Relaxed structures from a DFT study of interstitial H next to interstitial O in HfZrO4 (Pc); polar orthorhombic phase, Hf and Zr in alternate (001) planes

They can include metastable forms, forms that only their symmetry keeps from distorting, and reference structures, such as a clean host or a free molecule. Many lattices were held, and may come from another functional. Learned potentials proposed many of the starting structures, and made any amorphous part.

A supercell with the defect (1 H, 16 Hf, 65 O and 16 Zr atoms, charge -3), relaxed in r2SCAN:
98
Lattice="10.5309 0 -0.0159 -0.0154 5.0511 10.1562 5.2654 -10.1022 -0.008" pbc="T T T"
Hf 13.32 -6.238 -0.01
Hf 5.432 -3.896 0.025
Hf 2.788 -1.152 0.045
O 9.313 -4.876 1.232
O 6.621 -0.254 1.229
O 9.3 0.138 1.191
O 6.622 -5.325 1.299
O 11.93 -5.259 1.262
O 3.994 -4.851 1.27
O 1.387 -0.195 1.294
O 3.981 0.251 1.275
O 11.19 -7.946 1.732
O 13.877 -7.263 1.719
O 5.915 -7.961 1.826
O 8.559 -7.204 1.8
O 11.17 -2.901 1.791
O 3.212 -2.12 1.94
O 8.561 -2.106 1.918
O 5.845 -2.99 2.022
Zr 7.737 1.124 2.418
Zr 10.358 -6.247 2.522
Zr 7.696 -3.86 2.487
Zr 5.049 -1.205 2.499
Zr 5.067 -6.222 2.554
Zr 12.975 -3.889 2.568
Zr 10.362 -1.187 2.553
Zr 2.444 1.216 2.556
O 6.477 -5.25 3.844
O 11.685 -5.229 3.834
O 3.799 -4.888 3.838
O 9.089 -4.858 3.788
O 6.485 -0.227 3.78
O 3.846 0.176 3.79
O 9.096 0.195 3.77
O 1.194 -0.153 3.852
O 12.455 -7.901 4.039
O 9.747 -7.287 4.249
O 15.063 -7.252 4.295
O 7.18 -7.891 4.388
O 7.201 -2.88 4.411
O 12.423 -2.829 4.35
O 4.544 -2.18 4.398
O 9.814 -2.184 4.379
Hf 5.512 1.193 4.981
Hf 13.237 -6.367 5.147
Hf 8.115 -6.202 5.085
Hf 5.44 -3.871 5.072
Hf 10.701 -3.869 5.114
Hf 2.81 -1.152 5.062
Hf 8.077 -1.157 5.08
Hf 10.684 1.217 5.099
O 6.32 2.652 6.205
O 9.376 -4.899 6.332
O 14.636 -4.896 6.327
O 12.017 -0.161 6.343
O 6.716 -0.049 6.33
O 9.413 0.081 6.256
O 4.104 0.24 6.292
O 6.724 -5.234 6.357
O 12.073 -5.071 6.354
O 8.829 2.682 6.701
O 5.953 -2.853 6.897
O 11.22 -2.823 6.884
O 8.563 -2.179 6.89
O 3.339 -2.123 6.87
O 0.795 2.186 6.906
O 3.426 2.874 6.922
Zr 15.643 -6.235 7.575
Zr 7.766 -3.882 7.624
Zr 13.043 -3.798 7.633
Zr 5.14 -1.108 7.598
Zr 10.365 -1.146 7.592
Zr 2.531 1.185 7.609
Zr 5.277 3.699 7.719
Zr 7.574 1.384 7.812
O 5.574 1.682 8.171
H 7.387 3.237 8.275
O 9.111 0.218 8.846
O 6.467 -5.259 8.902
O 11.699 -5.117 8.917
O 9.097 -4.906 8.876
O 14.373 -4.892 8.854
O 6.547 -0.38 8.944
O 11.729 -0.173 8.889
O 3.795 0.103 8.909
O 12.393 -2.831 9.433
O 4.512 -2.237 9.39
O 9.761 -2.185 9.4
O 9.782 2.836 9.401
O 7.199 -2.937 9.497
O 1.949 2.182 9.472
O 4.622 3.044 9.882
O 7.35 1.884 10.041
Hf 5.421 -3.879 10.141
Hf 10.614 -3.871 10.127
Hf 8.055 -1.161 10.132
Hf 10.682 1.162 10.128
Hf 8.019 3.821 10.128

A supercell with the defect (1 H, 16 Hf, 65 O and 16 Zr atoms, charge -3), relaxed in HSE06:
98
Lattice="10.5309 0 -0.0159 -0.0154 5.0511 10.1562 5.2654 -10.1022 -0.008" pbc="T T T"
Hf 5.433 -8.923 -0.003
Hf 13.319 -6.242 0.001
Hf 5.436 -3.887 0.027
Hf 2.786 -1.157 0.054
O 9.32 -4.884 1.233
O 6.631 -0.243 1.235
O 9.305 0.132 1.198
O 6.634 -5.311 1.315
O 11.938 -5.248 1.265
O 4.007 -4.863 1.275
O 1.396 -0.183 1.303
O 3.993 0.238 1.283
O 11.201 -7.93 1.722
O 13.885 -7.276 1.71
O 5.926 -7.944 1.817
O 8.571 -7.221 1.788
O 11.182 -2.884 1.774
O 3.229 -2.139 1.922
O 8.575 -2.124 1.897
O 5.86 -2.965 1.997
Zr 7.733 1.128 2.432
Zr 10.352 -6.249 2.527
Zr 7.692 -3.855 2.498
Zr 5.047 -1.204 2.512
Zr 5.066 -6.22 2.565
Zr 12.972 -3.888 2.574
Zr 10.356 -1.19 2.559
Zr 2.443 1.216 2.563
O 11.665 -5.214 3.826
O 3.78 -4.904 3.836
O 9.066 -4.878 3.787
O 6.465 -0.21 3.786
O 3.826 0.163 3.794
O 9.076 0.174 3.765
O 6.454 -5.234 3.852
O 1.178 -0.143 3.853
O 12.449 -7.893 4.041
O 9.748 -7.296 4.242
O 15.057 -7.267 4.287
O 12.416 -2.818 4.33
O 7.178 -7.879 4.369
O 7.193 -2.868 4.394
O 4.537 -2.193 4.382
O 9.805 -2.201 4.359
Hf 5.513 1.2 5
Hf 8.118 -6.208 5.097
Hf 5.441 -3.864 5.088
Hf 10.704 -3.867 5.123
Hf 2.81 -1.16 5.072
Hf 8.08 -1.163 5.09
Hf 10.693 1.222 5.106
Hf 13.239 -6.375 5.16
O 9.447 0.052 6.242
O 6.321 2.659 6.215
O 12.095 -5.054 6.344
O 9.395 -4.915 6.335
O 14.658 -4.912 6.334
O 6.733 -0.041 6.341
O 4.119 0.221 6.299
O 6.744 -5.221 6.367
O 12.038 -0.149 6.35
O 8.828 2.673 6.707
O 5.966 -2.836 6.888
O 11.234 -2.807 6.869
O 8.578 -2.199 6.878
O 3.354 -2.144 6.859
O 0.806 2.202 6.89
O 3.437 2.855 6.912
Zr 15.644 -6.24 7.586
Zr 7.765 -3.879 7.639
Zr 13.04 -3.798 7.642
Zr 10.365 -1.151 7.602
Zr 5.137 -1.113 7.611
Zr 2.529 1.185 7.618
Zr 5.268 3.691 7.733
Zr 7.564 1.393 7.827
O 5.575 1.679 8.171
H 7.372 3.255 8.268
O 9.095 0.206 8.841
O 6.45 -5.248 8.908
O 11.681 -5.103 8.913
O 9.079 -4.91 8.882
O 14.357 -4.9 8.856
O 11.714 -0.159 8.889
O 3.782 0.093 8.907
O 6.533 -0.376 8.959
O 12.383 -2.815 9.416
O 4.503 -2.247 9.378
O 9.749 -2.194 9.389
O 9.772 2.827 9.386
O 7.187 -2.928 9.484
O 1.939 2.193 9.453
O 4.607 3.039 9.847
O 7.344 1.892 10.019
Hf 10.611 -3.865 10.136
Hf 8.049 -1.161 10.139
Hf 10.678 1.166 10.134
Hf 8.021 3.821 10.135

A supercell with the defect (1 H, 16 Hf, 65 O and 16 Zr atoms, charge -3), relaxed in PBEsol:
98
Lattice="10.5309 0 -0.0159 -0.0154 5.0511 10.1562 5.2654 -10.1022 -0.008" pbc="T T T"
Hf 13.319 -6.24 -0.008
Hf 5.434 -3.899 0.026
Hf 2.79 -1.152 0.041
O 9.312 -4.874 1.239
O 6.62 -0.252 1.237
O 9.3 0.138 1.195
O 6.624 -5.323 1.308
O 11.93 -5.257 1.27
O 3.996 -4.854 1.279
O 1.389 -0.194 1.299
O 3.982 0.248 1.282
O 11.196 -7.941 1.735
O 13.881 -7.267 1.721
O 5.919 -7.957 1.823
O 8.567 -7.209 1.797
O 11.176 -2.897 1.788
O 3.221 -2.129 1.93
O 8.565 -2.113 1.908
O 5.854 -2.98 2.009
Zr 7.736 1.121 2.418
Zr 10.356 -6.243 2.523
Zr 7.693 -3.862 2.491
Zr 5.046 -1.201 2.499
Zr 10.359 -1.187 2.546
Zr 5.063 -6.221 2.556
Zr 12.973 -3.892 2.57
Zr 2.442 1.214 2.552
O 6.475 -5.25 3.848
O 11.685 -5.231 3.838
O 3.799 -4.89 3.842
O 9.087 -4.859 3.792
O 6.487 -0.23 3.781
O 3.846 0.178 3.792
O 9.098 0.193 3.769
O 1.195 -0.159 3.851
O 12.46 -7.91 4.045
O 9.754 -7.282 4.251
O 15.064 -7.251 4.299
O 12.426 -2.836 4.348
O 7.185 -7.895 4.377
O 7.202 -2.882 4.403
O 4.545 -2.178 4.388
O 9.814 -2.184 4.369
Hf 5.514 1.188 4.981
Hf 8.118 -6.205 5.088
Hf 5.44 -3.871 5.073
Hf 10.699 -3.871 5.115
Hf 2.812 -1.153 5.061
Hf 8.079 -1.158 5.078
Hf 10.69 1.212 5.093
Hf 13.238 -6.372 5.153
O 6.328 2.641 6.212
O 9.372 -4.899 6.341
O 14.631 -4.891 6.334
O 12.016 -0.162 6.349
O 6.712 -0.057 6.336
O 9.413 0.083 6.257
O 4.1 0.237 6.296
O 6.72 -5.232 6.362
O 12.063 -5.081 6.366
O 8.823 2.693 6.722
O 5.958 -2.847 6.893
O 11.226 -2.82 6.88
O 8.572 -2.183 6.884
O 3.345 -2.126 6.868
O 0.796 2.191 6.897
O 3.429 2.87 6.918
Zr 15.641 -6.232 7.575
Zr 7.764 -3.882 7.621
Zr 13.041 -3.799 7.63
Zr 5.136 -1.103 7.598
Zr 10.364 -1.142 7.591
Zr 2.526 1.186 7.608
Zr 5.28 3.698 7.725
Zr 7.554 1.386 7.812
O 5.56 1.673 8.166
H 7.35 3.249 8.259
O 9.107 0.219 8.846
O 6.468 -5.256 8.904
O 11.704 -5.115 8.927
O 9.099 -4.901 8.879
O 14.372 -4.889 8.855
O 11.726 -0.173 8.892
O 3.79 0.104 8.912
O 6.54 -0.376 8.951
O 12.394 -2.832 9.428
O 4.513 -2.232 9.386
O 9.763 -2.18 9.394
O 9.782 2.842 9.396
O 7.201 -2.935 9.489
O 1.946 2.182 9.463
O 4.625 3.046 9.864
O 7.351 1.887 10.021
Hf 5.423 -3.876 10.138
Hf 10.614 -3.867 10.13
Hf 8.059 -1.157 10.131
Hf 10.68 1.164 10.126
Hf 8.019 3.825 10.126

A supercell with the defect (1 H, 16 Hf, 65 O and 16 Zr atoms, charge -3), relaxed in RPBE:
98
Lattice="10.5309 0 -0.0159 -0.0154 5.0511 10.1562 5.2654 -10.1022 -0.008" pbc="T T T"
Hf 13.318 -6.238 -0.017
Hf 5.428 -3.898 0.024
Hf 2.791 -1.15 0.035
O 9.305 -4.865 1.233
O 6.609 -0.263 1.228
O 9.29 0.146 1.184
O 6.608 -5.338 1.289
O 11.919 -5.268 1.262
O 3.978 -4.838 1.271
O 1.375 -0.208 1.287
O 3.966 0.268 1.271
O 11.182 -7.955 1.749
O 13.871 -7.253 1.735
O 5.905 -7.972 1.841
O 8.549 -7.19 1.819
O 11.159 -2.911 1.812
O 8.545 -2.095 1.941
O 3.199 -2.108 1.963
O 5.837 -3.009 2.054
Zr 7.737 1.12 2.405
Zr 5.064 -6.218 2.545
Zr 10.357 -6.243 2.514
Zr 7.7 -3.867 2.48
Zr 5.047 -1.205 2.481
Zr 10.359 -1.182 2.541
Zr 2.44 1.214 2.546
Zr 12.971 -3.891 2.561
O 6.498 -5.271 3.831
O 11.702 -5.247 3.833
O 3.816 -4.87 3.83
O 9.108 -4.839 3.783
O 6.501 -0.25 3.765
O 1.206 -0.17 3.84
O 3.862 0.191 3.777
O 9.114 0.214 3.763
O 12.475 -7.922 4.043
O 9.76 -7.27 4.257
O 15.081 -7.228 4.31
O 7.223 -2.906 4.43
O 12.442 -2.853 4.371
O 4.565 -2.155 4.414
O 9.833 -2.16 4.393
O 1.932 2.187 4.411
Hf 5.513 1.181 4.961
Hf 13.238 -6.364 5.14
Hf 8.116 -6.203 5.077
Hf 5.44 -3.875 5.057
Hf 10.697 -3.87 5.106
Hf 8.076 -1.157 5.069
Hf 2.811 -1.149 5.05
Hf 10.682 1.211 5.09
O 6.327 2.638 6.203
O 6.702 -5.249 6.35
O 9.355 -4.883 6.332
O 14.61 -4.878 6.321
O 11.996 -0.174 6.337
O 6.695 -0.065 6.324
O 9.379 0.109 6.266
O 4.087 0.256 6.287
O 12.044 -5.09 6.367
O 8.828 2.692 6.716
O 5.941 -2.868 6.914
O 11.208 -2.833 6.904
O 8.552 -2.167 6.907
O 3.326 -2.11 6.887
O 0.788 2.177 6.926
O 3.418 2.89 6.943
Zr 15.636 -6.227 7.563
Zr 7.765 -3.89 7.607
Zr 13.039 -3.799 7.622
Zr 5.134 -1.109 7.584
Zr 10.359 -1.137 7.579
Zr 2.53 1.184 7.598
Zr 5.29 3.704 7.709
Zr 7.564 1.377 7.796
O 5.558 1.686 8.167
H 7.374 3.228 8.267
O 14.382 -4.879 8.843
O 9.119 0.236 8.838
O 6.481 -5.272 8.89
O 11.715 -5.127 8.917
O 9.112 -4.901 8.862
O 6.553 -0.388 8.924
O 11.736 -0.187 8.88
O 3.799 0.11 8.904
O 12.413 -2.854 9.449
O 4.529 -2.218 9.403
O 9.783 -2.162 9.411
O 9.8 2.86 9.416
O 7.221 -2.955 9.507
O 1.972 2.161 9.49
O 4.652 3.065 9.922
O 7.363 1.87 10.046
Hf 5.424 -3.881 10.128
Hf 10.613 -3.87 10.12
Hf 8.059 -1.159 10.123
Hf 10.684 1.163 10.118
Hf 8.013 3.82 10.116
